Relaxed structures from a DFT study of a 4-layer stack of WS2 in AbA BcB CaC AbA stacking; sites lettered from the bottom, anions in capitals

They can include metastable forms, forms that only their symmetry keeps from distorting, and reference structures, such as a clean host or a free molecule. Many lattices were held, and may come from another functional.

A free-standing sheet (8 S and 4 W atoms), relaxed in r2SCAN+rVV10:
12
Lattice="2.7482 -1.5867 0 2.7482 1.5867 0 0 0 37" pbc="T T F"
S 0 0 7.548
W 1.832 0 9.113
S 0 0 10.678
S 1.832 0 13.809
W 3.664 0 15.373
S 1.832 0 16.938
S 3.664 0 20.062
W 0 0 21.626
S 3.664 0 23.191
S 0 0 26.323
W 1.832 0 27.887
S 0 0 29.452

A free-standing sheet (8 S and 4 W atoms), relaxed in rev-vdW-DF2:
12
Lattice="2.7455 -1.5851 0 2.7455 1.5851 0 0 0 37" pbc="T T F"
S 0 0 7.607
W 1.83 0 9.185
S 0 0 10.765
S 1.83 0 13.817
W 3.661 0 15.395
S 1.83 0 16.975
S 3.661 0 20.025
W 0 0 21.604
S 3.661 0 23.184
S 0 0 26.235
W 1.83 0 27.814
S 0 0 29.393

A free-standing sheet (8 S and 4 W atoms), relaxed in LDA:
12
Lattice="2.7114 -1.5654 0 2.7114 1.5654 0 0 0 37" pbc="T T F"
S 0 0 7.831
W 1.808 0 9.395
S 0 0 10.962
S 1.808 0 13.898
W 3.615 0 15.463
S 1.808 0 17.03
S 3.615 0 19.97
W 0 0 21.535
S 3.615 0 23.102
S 0 0 26.039
W 1.808 0 27.604
S 0 0 29.169
